Relaxed surfaces of Zn5Mg2O7 (I4/mmm)

Miller indices refer to the conventional cell with roughly a = 3.0 Å, c = 29.8 Å. A slab's termination, or an adsorbate's site, needn't be the most stable one. Unless it was free, the lattice is the bulk crystal's, which may come from another functional.

A (001) slab (2 Mg, 7 O and 5 Zn atoms), relaxed in RPBE:
14
Lattice="3.082 0 0 0 3.082 0 0 0 27.3995" pbc="T T F"
Zn 0 0 7.188
O 1.541 1.541 7.171
O 0 0 9.346
Mg 1.541 1.541 9.337
Zn 0 0 11.521
O 1.541 1.541 11.499
O 0 0 13.7
Zn 1.541 1.541 13.7
Zn 0 0 15.878
O 1.541 1.541 15.901
O 0 0 18.054
Mg 1.541 1.541 18.062
Zn 0 0 20.212
O 1.541 1.541 20.229

A (001) slab with H added as an adsorbate (1 H, 8 Mg, 28 O and 20 Zn atoms), relaxed in RPBE with the first 40 atoms held:
57
Lattice="6.1639 0 0 0 6.1639 0 0 0 27.3995" pbc="T T F"
Zn 0 0 5.938
Zn 3.082 0 5.938
O 1.541 1.541 5.921
O 4.623 1.541 5.921
Zn 0 3.082 5.938
Zn 3.082 3.082 5.938
O 1.541 4.623 5.921
O 4.623 4.623 5.921
O 0 0 8.096
O 3.082 0 8.096
Mg 1.541 1.541 8.087
Mg 4.623 1.541 8.087
O 0 3.082 8.096
O 3.082 3.082 8.096
Mg 1.541 4.623 8.087
Mg 4.623 4.623 8.087
O 1.541 1.541 10.249
O 4.623 1.541 10.249
O 1.541 4.623 10.249
O 4.623 4.623 10.249
Zn 0 0 10.271
Zn 3.082 0 10.271
Zn 0 3.082 10.271
Zn 3.082 3.082 10.271
O 0 0 12.45
O 3.082 0 12.45
Zn 1.541 1.541 12.45
Zn 4.623 1.541 12.45
O 0 3.082 12.45
O 3.082 3.082 12.45
Zn 1.541 4.623 12.45
Zn 4.623 4.623 12.45
Zn 0 0 14.628
Zn 3.082 0 14.628
Zn 0 3.082 14.628
Zn 3.082 3.082 14.628
O 1.541 1.541 14.651
O 4.623 1.541 14.651
O 1.541 4.623 14.651
O 4.623 4.623 14.651
Mg 1.535 1.543 16.685
Mg 4.576 1.546 16.838
O 3.081 3.064 16.819
Mg 1.574 4.621 16.835
Mg 4.643 4.622 16.811
O 3.046 6.163 16.82
O 0.014 0.043 16.933
O 0.038 3.053 16.922
O 4.761 4.608 19.028
Zn 2.995 6.089 19.046
Zn 5.875 0.118 19.077
O 4.236 1.448 19.051
Zn 3.241 3.154 19.057
Zn 0.123 3.314 19.082
O 1.775 4.532 19.055
O 1.033 1.538 19.693
H 1.147 1.53 20.664

A (001) slab with H added as an adsorbate (1 H, 8 Mg, 28 O and 20 Zn atoms), relaxed in RPBE with the first 40 atoms held:
57
Lattice="6.1639 0 0 0 6.1639 0 0 0 27.3995" pbc="T T F"
Zn 0 0 5.938
Zn 3.082 0 5.938
O 1.541 1.541 5.921
O 4.623 1.541 5.921
Zn 0 3.082 5.938
Zn 3.082 3.082 5.938
O 1.541 4.623 5.921
O 4.623 4.623 5.921
O 0 0 8.096
O 3.082 0 8.096
Mg 1.541 1.541 8.087
Mg 4.623 1.541 8.087
O 0 3.082 8.096
O 3.082 3.082 8.096
Mg 1.541 4.623 8.087
Mg 4.623 4.623 8.087
O 1.541 1.541 10.249
O 4.623 1.541 10.249
O 1.541 4.623 10.249
O 4.623 4.623 10.249
Zn 0 0 10.271
Zn 3.082 0 10.271
Zn 0 3.082 10.271
Zn 3.082 3.082 10.271
O 0 0 12.45
O 3.082 0 12.45
Zn 1.541 1.541 12.45
Zn 4.623 1.541 12.45
O 0 3.082 12.45
O 3.082 3.082 12.45
Zn 1.541 4.623 12.45
Zn 4.623 4.623 12.45
Zn 0 0 14.628
Zn 3.082 0 14.628
Zn 0 3.082 14.628
Zn 3.082 3.082 14.628
O 1.541 1.541 14.651
O 4.623 1.541 14.651
O 1.541 4.623 14.651
O 4.623 4.623 14.651
Mg 1.553 1.545 16.692
Mg 4.668 1.547 16.838
O 0.002 3.07 16.805
Mg 1.518 4.615 16.832
Mg 4.587 4.623 16.81
O 0.036 6.149 16.799
O 3.066 0.051 16.948
O 3.048 3.059 16.93
O 5.08 1.438 19.008
Zn 5.993 3.163 19.035
O 4.487 4.634 19.016
Zn 0.059 6.038 19.011
Zn 3.36 0.16 19.126
O 1.306 4.524 19.054
Zn 2.959 3.345 19.164
O 2.524 1.653 20.13
H 1.637 1.581 20.529

A (001) slab (8 Mg, 28 O and 20 Zn atoms), relaxed in RPBE with the first 40 atoms held:
56
Lattice="6.1639 0 0 0 6.1639 0 0 0 27.3995" pbc="T T F"
Zn 0 0 5.938
Zn 3.082 0 5.938
O 1.541 1.541 5.921
O 4.623 1.541 5.921
Zn 0 3.082 5.938
Zn 3.082 3.082 5.938
O 1.541 4.623 5.921
O 4.623 4.623 5.921
O 0 0 8.096
O 3.082 0 8.096
Mg 1.541 1.541 8.087
Mg 4.623 1.541 8.087
O 0 3.082 8.096
O 3.082 3.082 8.096
Mg 1.541 4.623 8.087
Mg 4.623 4.623 8.087
O 1.541 1.541 10.249
O 4.623 1.541 10.249
O 1.541 4.623 10.249
O 4.623 4.623 10.249
Zn 0 0 10.271
Zn 3.082 0 10.271
Zn 0 3.082 10.271
Zn 3.082 3.082 10.271
O 0 0 12.45
O 3.082 0 12.45
Zn 1.541 1.541 12.45
Zn 4.623 1.541 12.45
O 0 3.082 12.45
O 3.082 3.082 12.45
Zn 1.541 4.623 12.45
Zn 4.623 4.623 12.45
Zn 0 0 14.628
Zn 3.082 0 14.628
Zn 0 3.082 14.628
Zn 3.082 3.082 14.628
O 1.541 1.541 14.651
O 4.623 1.541 14.651
O 1.541 4.623 14.651
O 4.623 4.623 14.651
O 6.131 0 16.811
Mg 1.481 1.537 16.808
Mg 4.565 1.537 16.808
O 0.034 3.08 16.811
O 3.116 3.081 16.809
Mg 1.599 4.62 16.81
Mg 4.683 4.621 16.807
O 3.048 6.163 16.808
Zn 2.765 0.148 19.038
Zn 5.848 0.147 19.043
Zn 0.33 3.227 19.039
Zn 3.412 3.23 19.035
O 1.163 1.438 19.069
O 4.244 1.439 19.059
O 1.931 4.522 19.06
O 5.015 4.521 19.064
